Relaxed structures: amorphous SiO2/HfO2 with an oxide layer of 75% W and 25% Ta

Each slab has the added oxide between SiO2 below and HfO2 above. Learned potentials melted, quenched and relaxed it. DFT then relaxed only its middle, for up to 12 steps.

A slab (Hf24O119Si24Ta2W6), relaxed in r2SCAN:
175
Lattice="10.5 0 0 0 10.5 0 0 0 31" pbc="T T F"
O 4.05 3.231 5.498
O 6.595 4.036 5.571
O 1.349 4.02 5.751
O 7.47 6.649 5.761
O 6.12 1.372 5.908
O 5.039 7.69 5.916
O 3.249 5.728 5.981
Si 5.555 2.891 6.083
O 6.96 9.418 6.118
Si 2.902 4.169 6.231
O 9.084 4.483 6.169
Si 7.578 5.099 6.335
Si 6.583 7.89 6.397
O 8.576 0.774 6.589
Si 0.034 3.964 6.735
Si 3.808 7.034 6.745
Si 7.029 0.372 6.844
O 2.605 8.134 6.855
O 0.008 2.388 7.123
O 0.534 10.145 7.087
Si 9.966 0.881 7.399
O 5.448 2.96 7.689
Si 1.488 8.949 7.741
O 2.979 3.756 7.822
O 0.316 5.029 7.926
O 6.995 5.216 7.87
O 6.71 7.757 8.022
O 4.504 6.445 8.119
O 0.514 7.755 8.296
O 6.599 0.377 8.468
Si 4.164 3.02 8.646
Si 6.077 6.374 8.589
O 2.411 9.719 8.826
O 9.461 0.794 8.929
Si 0.559 6.25 8.937
O 3.743 1.508 9.055
O 2.135 6.075 9.385
Si 3.287 0.15 9.81
O 4.237 4.094 9.865
Si 6.114 0.236 9.978
O 6.276 6.081 10.212
O 10.075 6.211 10.175
O 4.724 9.924 10.15
Si 2.919 4.979 10.29
Si 8.869 0.449 10.384
O 7.469 10.085 10.597
O 5.951 1.721 10.65
O 1.763 3.882 10.651
O 9.949 9.923 10.989
O 8.53 1.893 11.112
O 2.493 0.493 11.167
O 3.437 5.811 11.589
Si 7.046 2.264 11.738
Si 6.807 5.55 11.694
Si 9.876 6.198 11.773
O 6.77 3.883 11.9
O 8.325 5.961 11.946
Si 1.217 3.713 12.17
O 0.772 2.16 12.363
O 0.135 4.913 12.419
O 10.298 7.651 12.395
Si 1.711 0.833 12.54
Si 10.066 9.263 12.47
O 6.139 6.443 12.905
O 6.901 1.196 13.003
O 0.836 10.082 13.037
O 2.465 3.962 13.143
O 8.73 9.655 13.291
W 3.392 5.666 13.485
O 2.787 1.103 13.739
O 4.016 7.485 13.704
O 6.245 9.06 13.745
Si 7.329 10.299 13.78
Si 5.617 7.571 13.99
O 4.596 4.816 14.326
O 2.031 5.954 14.63
O 1.335 8.666 15.033
O 7.551 0.306 15.314
Ta 3.315 1.362 15.521
O 6.661 3.218 15.531
O 5.089 1.041 15.633
O 5.728 7.178 15.628
O 0.368 3.622 15.857
O 2.99 3.034 16.139
W 6.895 1.751 16.341
Hf 1.958 4.806 16.287
O 2.462 0.068 16.613
O 0.875 6.772 16.647
W 1.867 8.783 16.638
O 8.666 7.797 16.919
O 3.818 5.511 16.953
O 3.445 8.021 17.01
O 8.579 2.14 17.082
O 9.012 5.082 17.286
W 5.054 6.718 17.352
Ta 10.103 3.218 17.505
W 9.771 6.671 17.552
O 6.345 5.636 17.896
O 6.096 1.684 17.963
O 0.754 1.884 18.032
O 0.646 8.815 18.019
O 0.992 4.776 18.069
O 5.793 8.428 18.273
O 4.472 6.518 19.338
O 9.809 6.788 19.427
O 9.998 3.464 19.616
O 4.844 3.513 19.733
O 7.524 10.184 19.672
O 7.346 3.53 19.819
O 2.221 10.471 19.83
O 10.184 0.002 19.87
O 1.856 6.967 19.906
O 5.093 10.493 19.894
Hf 6.043 1.894 19.992
O 2.066 3.434 20.016
Hf 6.044 5.193 20.011
O 7.086 7.126 20.027
W 6.231 8.911 19.955
Hf 0.884 1.681 20.079
Hf 0.898 5.126 20.101
Hf 0.919 8.857 20.078
Hf 3.455 6.897 21.191
O 4.79 8.532 21.182
Hf 3.544 3.485 21.344
Hf 8.733 3.478 21.279
Hf 8.678 6.946 21.319
Hf 3.563 10.492 21.323
Hf 8.807 10.488 21.321
O 9.914 8.586 21.444
O 4.666 1.764 21.535
O 9.895 5.247 21.483
O 7.392 1.645 21.635
O 9.919 1.798 21.558
O 4.686 5.276 21.556
O 7.378 5.223 21.729
O 2.26 8.742 21.744
O 2.18 1.627 21.786
O 2.168 5.234 21.768
O 7.369 8.831 21.751
O 3.307 3.465 23.427
O 8.556 3.467 23.421
O 3.305 6.963 23.42
O 8.554 6.965 23.415
O 3.31 10.469 23.426
O 8.558 10.47 23.419
O 0.777 3.466 23.621
O 6.026 3.464 23.619
O 0.773 6.966 23.61
O 6.025 6.965 23.609
O 0.78 10.468 23.62
O 6.027 10.464 23.617
Hf 1.894 1.718 23.911
Hf 7.142 1.715 23.904
Hf 1.891 5.218 23.904
Hf 7.141 5.215 23.898
Hf 1.891 8.715 23.902
Hf 7.141 8.715 23.896
Hf 4.554 3.464 25.012
Hf 9.802 3.466 25.009
Hf 4.554 6.963 25.004
Hf 9.802 6.965 25.002
Hf 4.555 10.463 25.011
Hf 9.804 10.465 25.007
O 0.448 1.716 25.434
O 3.256 1.718 25.39
O 5.699 1.712 25.43
O 8.505 1.718 25.381
O 0.446 5.218 25.428
O 3.255 5.218 25.382
O 5.699 5.216 25.426
O 8.503 5.221 25.377
O 0.448 8.713 25.426
O 3.257 8.714 25.377
O 5.7 8.711 25.426
O 8.506 8.716 25.372

A slab (Hf24O119Si24Ta2W6), relaxed in r2SCAN:
175
Lattice="10.5 0 0 0 10.5 0 0 0 30" pbc="T T F"
O 5.556 5.339 5.058
O 2.915 6.08 5.085
O 3.831 10.454 5.098
O 4.749 7.971 5.179
O 6.627 9.704 5.202
O 1.243 9.675 5.332
O 7.293 3.114 5.61
Si 4.431 6.442 5.564
O 9.223 9.119 5.6
Si 5.069 9.499 5.637
O 1.045 4.351 5.719
O 0.517 7.113 5.717
Si 2.395 0.167 5.896
O 1.891 1.73 5.951
O 9.864 2.401 6.022
Si 1.555 5.878 5.974
Si 6.113 4.17 6.057
Si 0.204 8.68 6.109
Si 7.862 9.688 6.278
Si 0.844 2.901 6.455
O 4.822 3.277 6.529
Si 8.362 2.306 6.588
O 8.015 0.734 6.767
O 4.457 6.346 7.178
O 5.171 9.845 7.236
O 6.718 4.893 7.395
O 2.683 10.059 7.382
O 7.599 8.615 7.493
O 1.917 5.953 7.556
O 0.293 8.938 7.716
Si 4.509 2.993 8.108
O 8.348 3.036 8.059
O 0.941 3.118 8.069
Si 3.371 5.82 8.241
Si 4.021 10.445 8.218
O 3.85 1.557 8.307
Si 7.117 3.914 8.639
O 3.652 4.265 8.658
O 5.891 2.916 8.953
Si 7.597 8.633 9.112
Si 0.181 8.551 9.313
O 3.493 6.84 9.475
Si 0.854 3.063 9.66
O 6.77 7.366 9.684
O 9.112 8.556 9.658
O 4.038 9.816 9.665
O 6.972 10.011 9.714
O 0.685 7.121 9.948
O 7.376 4.826 9.969
O 1.344 4.525 10.133
O 0.956 9.746 10.076
O 1.769 1.835 10.214
O 9.866 2.739 10.232
Si 6.739 6.124 10.732
Si 1.108 5.901 10.947
Si 1.361 0.484 11.031
Si 3.859 6.818 11.053
O 5.186 5.894 11.192
Si 4.09 9.854 11.274
Si 6.995 10.482 11.277
O 7.919 1.306 11.428
Si 9.378 1.984 11.592
O 5.428 0.159 11.734
O 2.497 6.257 11.738
O 4.181 8.283 11.688
O 2.718 0.04 11.836
O 0.052 0.882 11.928
O 10.496 5.508 12.06
O 7.535 6.527 12.095
O 7.653 9.293 12.15
O 9.281 3.146 12.721
Si 10.299 4.328 13.163
O 1.25 3.527 13.382
Ta 7.823 7.873 13.429
O 5.953 3.082 13.46
O 9.594 7.935 13.82
O 9.88 5.006 14.535
O 6.704 9.133 14.579
O 1.067 1.078 14.823
W 1.905 2.554 14.824
O 3.703 2.078 14.868
O 7.707 6.616 14.944
O 3.318 4.712 15.045
W 5.473 2.794 15.059
Hf 9.952 6.73 15.496
O 6.362 1.372 15.556
O 6.064 4.276 15.984
O 0.415 8.575 16.072
O 1.38 3.34 16.307
O 1.162 5.992 16.349
W 6.473 9.55 16.362
W 2.715 5.066 16.649
Hf 7.06 5.871 16.742
O 6.282 7.831 16.843
O 7.981 10.071 17.105
O 3.763 6.423 17.217
O 8.92 6.653 17.213
O 5.102 10.285 17.238
O 2.522 10.187 17.303
O 3.676 3.623 17.465
O 8.334 3.909 17.499
W 0.994 9.327 17.556
O 10.438 0.218 17.965
O 1.879 8.04 18.638
O 10.459 2.492 18.816
O 7.026 5.861 18.76
O 2.161 5.027 18.891
Hf 3.827 0.13 18.971
O 5.007 1.877 19.038
O 10.089 8.569 19.017
O 7.971 1.671 19.114
O 2.526 1.783 19.091
W 8.918 3.381 19.054
O 7.533 8.627 19.117
O 4.537 8.654 19.212
Hf 8.725 10.264 19.198
O 4.632 5.128 19.338
O 9.74 5.12 19.324
Hf 3.539 6.868 19.291
Ta 3.601 3.413 19.407
Hf 8.718 6.955 19.369
O 2.11 10.204 20.263
O 7.47 3.643 20.393
Hf 0.999 1.67 20.469
Hf 6.349 1.724 20.553
Hf 0.905 5.109 20.557
Hf 6.206 5.298 20.58
Hf 1.001 8.544 20.585
Hf 6.121 8.694 20.576
O 2.202 3.461 20.836
O 2.152 6.851 20.819
O 7.336 10.43 20.761
O 10.106 0.032 20.863
O 4.86 0.056 20.904
O 4.921 3.378 21.024
O 7.405 6.936 20.967
O 10.108 6.943 21.005
O 4.857 6.956 21.017
O 10.136 3.346 21.05
O 0.769 1.69 22.663
O 6.019 1.69 22.661
O 0.77 5.19 22.665
O 6.02 5.192 22.663
O 0.773 8.685 22.668
O 6.021 8.688 22.664
O 3.492 1.698 22.857
O 8.742 1.689 22.855
O 3.491 5.201 22.859
O 8.743 5.193 22.859
O 3.492 8.695 22.858
O 8.744 8.69 22.858
Hf 4.607 3.449 23.145
Hf 9.857 3.441 23.146
Hf 4.61 6.947 23.147
Hf 4.608 10.446 23.145
Hf 9.858 10.441 23.146
Hf 9.861 6.941 23.15
Hf 2.022 1.696 24.247
Hf 7.27 1.689 24.246
Hf 7.273 5.191 24.248
Hf 7.273 8.69 24.248
Hf 2.022 5.197 24.251
Hf 2.025 8.694 24.252
O 0.726 3.446 24.621
O 5.976 3.445 24.619
O 0.731 6.941 24.626
O 5.98 6.942 24.621
O 0.727 10.446 24.62
O 5.975 10.444 24.62
O 3.168 3.448 24.671
O 8.417 3.438 24.669
O 3.174 6.949 24.678
O 8.422 6.942 24.676
O 3.168 10.448 24.67
O 8.418 10.44 24.67

A slab (Hf24O119Si24Ta2W6), relaxed in r2SCAN:
175
Lattice="10.5 0 0 0 10.5 0 0 0 30" pbc="T T F"
O 7.792 6.409 5.035
O 9.318 0.576 5.149
O 5.131 6.697 5.144
O 4.4 3.028 5.226
O 6.5 4.325 5.188
O 0.735 9.336 5.173
O 9.634 3.344 5.319
O 1.735 3.892 5.411
O 2.828 7.731 5.433
O 7.236 1.981 5.474
O 10.344 5.91 5.527
Si 6.416 5.857 5.61
Si 8.843 1.992 5.809
Si 5.953 2.95 5.79
O 9.013 8.357 5.789
Si 0.259 4.372 5.93
Si 9.833 9.723 5.885
Si 9.035 6.769 5.991
Si 2.049 9.017 6.03
Si 3.193 3.701 6.139
O 2.794 10.474 6.138
Si 3.943 6.858 6.246
O 3.531 5.275 6.62
O 6.294 5.914 7.239
O 3.059 2.506 7.261
O 9.304 1.963 7.378
O 5.747 2.725 7.379
Si 2.815 0.906 7.49
O 4.352 7.884 7.482
O 1.593 8.544 7.513
O 9.842 10.011 7.485
O 0.318 4.396 7.557
O 8.743 6.346 7.563
Si 10.226 0.905 8.212
O 1.346 0.961 8.181
Si 7.461 5.685 8.341
O 3.918 0.04 8.376
O 7.516 4.09 8.658
Si 4.22 8.963 8.741
Si 6.568 2.757 8.754
O 7.054 1.203 9.007
Si 0.68 4.855 9.115
O 1.001 6.472 9.127
Si 1.402 8.068 9.078
O 5.676 9.225 9.466
O 2.938 8.387 9.629
O 9.85 0.878 9.737
O 7.141 6.472 9.715
O 5.55 3.103 9.939
O 1.955 4.136 9.887
O 0.217 8.858 9.934
Si 6.632 10.457 10.02
O 9.961 4.336 10.074
O 8.038 9.731 10.474
Si 9.676 9.99 10.556
O 5.743 0.756 11.17
Si 5.121 2.26 11.238
O 3.516 2.435 11.235
O 7.663 4.386 11.22
Si 7.198 5.917 11.231
Si 2.476 3.677 11.364
Si 9.167 3.85 11.434
O 8.932 2.283 11.768
O 5.751 5.844 11.973
O 8.238 6.787 12.114
O 10.092 10.434 12.052
O 3.07 4.972 12.211
O 1.36 3.017 12.34
O 5.64 3.078 12.546
O 0.864 6.659 12.577
O 9.697 4.674 12.706
Si 9.312 1.138 12.872
O 3.1 8.077 13.01
W 9.701 6.532 13.315
W 2.645 6.505 13.448
W 5.418 4.71 13.451
O 8.208 0.401 13.751
Si 1.22 2.47 13.863
O 9.439 8.213 13.852
O 10.226 1.91 13.968
O 4.361 6.051 14.206
O 2.142 1.176 14.271
O 6.849 4.824 14.333
O 4.256 3.542 14.626
O 6.417 9.288 14.905
O 1.535 3.583 15
O 9.75 5.885 14.982
O 1.868 6.501 15.04
Hf 8.714 9.676 15.261
O 3.393 9.381 15.481
O 0.292 9.989 15.578
Ta 1.979 0.106 15.857
W 5.154 9.282 16.102
Hf 0.578 4.945 16.209
W 3.736 3.316 16.332
O 8.378 7.953 16.471
O 8.204 0.31 16.735
O 2.966 1.725 16.654
O 9.644 3.865 16.936
O 5.452 7.816 17.044
O 5.467 0.172 17.122
O 2.769 4.593 17.127
O 5.269 3.379 17.172
O 6.866 5.536 17.583
Ta 7.343 7.337 17.841
O 1.962 10.255 17.796
O 0.72 5.455 18.111
Hf 7.251 0.634 18.407
O 6.991 9.109 18.75
O 8.615 2.081 18.919
Hf 9.586 3.976 18.904
Hf 5.941 4.486 19.013
O 0.868 2.944 19.22
O 1.017 8.183 19.23
O 3.759 8.839 19.33
O 5.922 1.904 19.434
O 3.96 3.773 19.428
O 8.349 7.138 19.407
Hf 2.058 4.644 19.46
W 2.07 9.635 19.524
O 7.733 4.206 19.825
O 5.332 6.209 19.761
O 0.582 0.044 20.265
O 2.937 0.796 20.353
O 0.164 5.26 20.439
O 7.793 0.255 20.483
O 2.601 6.2 20.574
Hf 7.773 8.729 20.645
Hf 4.246 2.28 20.749
Hf 7.687 2.3 20.835
Hf 4.224 7.502 20.784
Hf 0.882 1.872 20.925
Hf 0.653 7.111 20.927
O 9.595 2.838 21.324
O 2.425 3.237 21.351
O 9.606 8.407 21.413
O 5.931 8.508 21.389
O 2.355 8.604 21.379
O 5.929 3.257 21.451
O 0.744 2.002 23.029
O 4.241 2.003 23.029
O 7.742 2.004 23.031
O 0.744 7.254 23.021
O 4.245 7.255 23.021
O 7.746 7.255 23.023
O 0.744 4.529 23.219
O 4.241 4.529 23.216
O 7.743 4.531 23.219
O 0.744 9.781 23.219
O 4.249 9.782 23.218
O 7.747 9.783 23.215
Hf 2.492 3.412 23.512
Hf 5.991 3.415 23.509
Hf 9.492 3.414 23.51
Hf 2.496 8.666 23.502
Hf 5.997 8.666 23.502
Hf 9.494 8.665 23.505
Hf 0.744 0.749 24.613
Hf 4.247 0.749 24.612
Hf 7.746 0.75 24.613
Hf 0.745 6.002 24.607
Hf 4.243 6.002 24.605
Hf 7.744 6.002 24.607
O 2.492 2.042 24.987
O 5.989 2.047 24.985
O 9.496 2.045 24.985
O 2.494 4.852 25.036
O 5.992 4.856 25.031
O 9.493 4.854 25.034
O 2.493 7.295 24.974
O 5.994 7.297 24.977
O 9.497 7.295 24.979
O 2.497 10.1 25.032
O 5.999 10.103 25.034
O 9.492 10.101 25.037

A slab (Hf24O119Si24Ta2W6), relaxed in r2SCAN:
175
Lattice="10.5 0 0 0 10.5 0 0 0 31" pbc="T T F"
O 3.676 7.601 5.493
O 3.082 10.198 5.626
O 5.307 5.463 5.708
O 2.122 2.226 5.789
O 2.661 4.949 5.783
O 0.123 4.007 5.984
O 5.762 9.239 5.999
Si 3.829 6.07 6.09
O 0.396 0.261 6.217
O 7.866 4.524 6.241
O 7.292 7.121 6.233
Si 4.127 9.036 6.172
O 8.884 2.026 6.342
Si 1.704 3.715 6.346
O 8.358 9.813 6.296
Si 1.979 0.696 6.365
Si 6.698 5.622 6.589
Si 9.169 3.607 6.667
Si 7.172 8.71 6.665
Si 9.377 0.523 6.795
O 3.804 6.419 7.673
O 4.008 9.13 7.788
O 1.901 3.538 7.949
O 2.336 0.606 7.96
O 6.119 5.39 8.14
O 9.402 3.874 8.252
O 7.287 8.563 8.299
O 9.405 0.626 8.422
O 8.967 6.445 8.536
Si 3.455 10.267 8.784
Si 4.685 5.792 8.864
Si 9.754 5.168 9.157
O 0.86 5.498 9.209
Si 8.414 7.812 9.21
O 4.608 0.813 9.306
Si 2.034 4.335 9.343
O 3.621 4.695 9.495
O 9.64 8.807 9.545
Si 9.634 10.403 9.85
O 2.833 9.48 10.034
O 4.893 6.796 10.123
O 0.469 0.336 10.638
O 1.576 3.467 10.632
O 9.073 4.813 10.554
O 7.684 7.362 10.555
Si 5.102 1.075 10.85
O 8.524 0.27 10.97
O 5.67 2.578 11.044
O 6.166 0.018 11.484
Si 3.198 9.734 11.592
O 3.771 0.75 11.721
Si 4.682 7.116 11.706
O 4.278 8.638 11.997
Si 8.908 4.653 12.136
Si 0.755 0.319 12.245
Si 1.224 3.364 12.219
Si 7.58 7.26 12.153
Si 7.593 10.276 12.195
O 3.498 6.261 12.409
Si 6.089 3.193 12.502
O 7.637 3.684 12.463
O 6.068 6.853 12.489
O 1.88 9.685 12.489
O 1.119 1.823 12.639
O 10.319 4.065 12.636
O 8.591 6.135 12.74
O 7.878 8.754 12.683
O 5.101 4.379 12.911
O 2.427 4.003 13.056
O 10.121 10.343 13.283
Si 3.67 4.961 13.355
O 5.738 2.03 13.566
O 7.768 0.514 13.671
O 2.891 0.833 14.551
O 5.24 10.093 14.936
Ta 9.365 0.072 15.017
O 3.715 5.306 14.961
Ta 6.365 1.268 15.181
O 7.228 2.989 15.443
O 9.987 4.094 15.627
O 10.457 1.435 15.707
O 2.312 3.389 15.746
W 3.724 0.116 15.829
O 7.564 5.874 15.821
O 2.817 8.947 15.928
O 9.889 8.999 15.859
O 7.86 0.44 16.105
W 8.297 4.311 16.179
O 4.927 1.503 16.435
W 3.062 4.962 16.688
W 1.133 2.421 16.858
O 1.958 6.495 16.897
O 2.303 1.11 17.124
O 9.74 6.427 17.188
O 4.312 6.723 17.217
W 3.084 7.965 17.538
W 9.838 8.084 17.577
O 4.254 4.221 17.744
O 1.602 4.185 17.755
O 4.272 9.373 17.882
O 8.272 3.884 17.962
O 1.111 8.781 17.952
O 8.253 8.819 17.98
O 0.301 2.399 18.468
O 2.925 7.849 19.464
O 9.922 7.77 19.577
O 2.952 2.681 19.728
O 6.277 2.749 19.728
O 2.867 5.22 19.814
O 6.305 5.277 19.791
O 6.336 7.989 19.795
O 9.904 10.315 19.838
O 6.406 10.465 19.795
Hf 1.249 3.919 19.861
Hf 7.911 4.037 19.917
O 9.891 4.891 19.899
O 2.832 10.347 19.932
Hf 4.598 3.898 20.02
Hf 4.704 9.24 20.028
Hf 8.039 9.121 20.055
Hf 1.138 9.176 20.101
O 8.336 2.399 21.079
Hf 6.379 1.353 21.245
O 0.963 2.399 21.226
Hf 9.881 1.149 21.347
Hf 2.877 1.339 21.274
Hf 9.899 6.399 21.269
Hf 2.887 6.517 21.317
Hf 6.339 6.602 21.302
O 1.154 7.665 21.433
O 4.532 7.738 21.476
O 8.197 7.654 21.458
O 4.62 2.458 21.553
O 1.161 5.138 21.737
O 4.615 5.169 21.735
O 8.081 5.161 21.73
O 4.678 10.458 21.713
O 1.115 10.401 21.799
O 8.101 10.409 21.758
O 2.878 1.055 23.413
O 6.378 1.058 23.407
O 9.869 1.057 23.409
O 2.88 6.306 23.417
O 6.382 6.309 23.419
O 9.871 6.307 23.421
O 2.882 3.777 23.606
O 6.379 3.78 23.611
O 9.877 3.781 23.609
O 2.881 9.027 23.609
O 6.384 9.027 23.612
O 9.88 9.027 23.609
Hf 1.131 4.894 23.898
Hf 4.631 4.894 23.9
Hf 8.129 4.897 23.903
Hf 1.13 10.142 23.894
Hf 4.633 10.141 23.893
Hf 8.13 10.143 23.893
Hf 2.88 2.305 24.996
Hf 6.379 2.303 24.996
Hf 9.877 2.306 24.995
Hf 2.881 7.557 25.001
Hf 6.382 7.556 25.005
Hf 9.88 7.557 25.005
O 1.123 1.01 25.365
O 4.632 1.007 25.366
O 8.125 1.01 25.367
O 4.628 3.449 25.425
O 1.131 3.45 25.418
O 8.128 3.452 25.425
O 1.131 6.26 25.372
O 4.631 6.259 25.375
O 8.128 6.26 25.383
O 1.131 8.703 25.423
O 4.631 8.702 25.423
O 8.133 8.705 25.427

A slab (Hf24O119Si24Ta2W6), relaxed in r2SCAN:
175
Lattice="10.5 0 0 0 10.5 0 0 0 31" pbc="T T F"
O 2.317 4.683 5.448
O 4.77 3.497 5.641
O 10.159 4.002 5.61
O 4.715 6.122 5.719
O 7.372 3.883 6
Si 3.841 4.795 6.04
O 1.594 2.268 6.222
Si 1.159 3.825 6.237
O 6.919 7.622 6.252
O 6.469 1.469 6.474
Si 6.066 3.047 6.524
O 2.811 0.039 6.594
Si 8.874 3.632 6.562
O 8.157 9.908 6.595
Si 5.41 7.195 6.729
O 4.389 8.449 6.797
O 8.982 2.022 6.855
O 9.612 7.793 7.009
Si 8.081 8.376 7.136
Si 7.846 0.887 7.151
Si 2.26 1.358 7.371
Si 3.17 9.232 7.487
O 3.602 4.779 7.64
O 1.856 8.238 7.654
O 1.033 4.197 7.823
O 8.996 4.578 7.885
O 5.712 3.369 8.096
Si 0.318 7.854 8.13
O 3.384 2.216 8.183
O 5.585 6.609 8.244
O 1.217 0.791 8.473
Si 4.162 3.597 8.582
O 7.768 0.681 8.737
Si 10.361 4.846 8.737
O 7.567 8.204 8.695
O 0.245 6.421 8.903
O 3.718 9.927 8.864
O 10.392 9.069 9.106
Si 6.646 6.991 9.424
Si 0.443 0.016 9.629
O 7.322 5.562 9.868
O 10.016 1.282 10.121
O 3.983 4.015 10.087
O 10.067 4.077 10.109
Si 4.264 0.115 10.226
O 5.747 0.742 10.172
Si 7.284 1.239 10.192
O 7.647 2.838 10.231
O 3.405 1.36 10.749
O 5.944 7.517 10.806
Si 10.406 2.698 10.872
Si 7.409 4.31 10.927
O 1.288 10.098 10.936
O 1.472 2.93 11.076
O 4.072 9.479 11.336
O 7.891 0.627 11.617
Si 4.451 4.278 11.603
O 6.017 3.986 11.71
Si 2.635 2.177 11.881
O 4.19 5.826 11.907
O 8.453 4.76 12.073
Si 5.337 6.93 12.231
O 9.712 2.439 12.32
Si 1.209 10.291 12.544
O 3.602 3.281 12.559
Si 9.021 1.025 12.72
Si 3.776 9.275 12.899
O 10.137 10.356 12.94
O 1.921 1.202 12.954
O 6.509 6.326 13.127
O 4.566 7.935 13.226
O 2.16 9.15 13.186
Hf 8.221 5.722 13.77
O 4.418 10.472 13.754
O 8.693 7.755 13.853
O 8.443 1.291 14.244
O 10.295 5.148 14.486
O 7.522 4.038 14.862
O 6.56 9.43 14.97
O 6.044 1.864 15.223
W 8.003 8.432 15.404
Ta 5.15 0.314 15.483
O 4.647 6.338 15.531
W 8.029 2.508 15.585
O 7.891 6.504 15.798
O 9.271 9.41 15.996
O 9.684 3.139 16.081
O 1.927 3.395 16.068
W 0.429 4.817 16.1
O 1.809 6.049 16.139
O 3.419 0.617 16.204
O 3.207 8.512 16.387
W 3.557 6.774 16.741
O 9.743 5.784 16.999
O 7.525 1.995 17.23
O 7.289 8.105 17.318
O 5.814 10.347 17.313
O 3.533 4.877 17.61
W 2.777 3.269 17.68
O 6.794 5.003 17.676
Hf 2.474 10.106 17.654
W 7.921 6.246 17.82
O 4.367 2.413 17.947
O 1.653 1.543 18.129
O 1.172 8.634 18.074
O 1.028 4.359 18.171
O 4.608 7.188 18.203
Hf 6.094 1.501 18.734
Hf 5.856 8.725 18.729
O 3.989 9.887 18.942
O 9.014 5.618 19.237
O 7.14 7.139 19.436
O 7.15 2.887 19.613
O 2.328 6.531 19.624
O 2.528 3.344 19.696
O 6.892 10.297 19.657
Ta 1.052 5.016 20.037
Hf 0.984 8.261 19.961
O 1.745 10.233 20.009
Hf 1.025 1.67 20.062
O 9.602 8.713 20.334
O 9.672 1.117 20.421
O 4.729 1.466 20.578
O 10.484 3.51 20.62
O 4.808 8.399 20.769
O 0.11 6.445 20.873
Hf 8.458 3.063 21.023
O 4.765 4.961 20.985
Hf 8.509 6.735 20.976
Hf 3.605 10.144 20.968
Hf 3.781 6.685 21.105
Hf 8.34 10.153 21.077
Hf 3.894 3.215 21.226
O 2.34 1.551 21.622
O 2.248 4.872 21.614
O 7.799 4.92 21.619
O 2.358 8.374 21.582
O 7.514 1.429 21.743
O 7.505 8.393 21.706
O 3.526 3.173 23.259
O 8.777 3.17 23.262
O 3.522 6.681 23.256
O 8.774 6.67 23.261
O 3.528 10.172 23.254
O 8.779 10.165 23.262
O 1.002 10.172 23.449
O 1.001 3.174 23.45
O 6.253 3.172 23.456
O 0.997 6.674 23.45
O 6.249 6.672 23.453
O 6.254 10.171 23.455
Hf 2.119 1.423 23.74
Hf 7.369 1.421 23.748
Hf 2.115 4.925 23.741
Hf 7.365 4.923 23.747
Hf 2.118 8.423 23.738
Hf 7.367 8.421 23.746
Hf 4.781 3.171 24.843
Hf 10.033 3.17 24.843
Hf 4.778 6.673 24.841
Hf 10.031 6.671 24.843
Hf 4.781 10.17 24.84
Hf 10.036 10.169 24.842
O 3.49 1.424 25.211
O 8.742 1.423 25.217
O 3.486 4.927 25.212
O 8.74 4.923 25.216
O 3.489 8.428 25.212
O 8.74 8.421 25.219
O 0.682 1.42 25.263
O 5.93 1.421 25.268
O 0.68 4.922 25.265
O 5.927 4.922 25.269
O 0.682 8.422 25.265
O 5.929 8.419 25.268
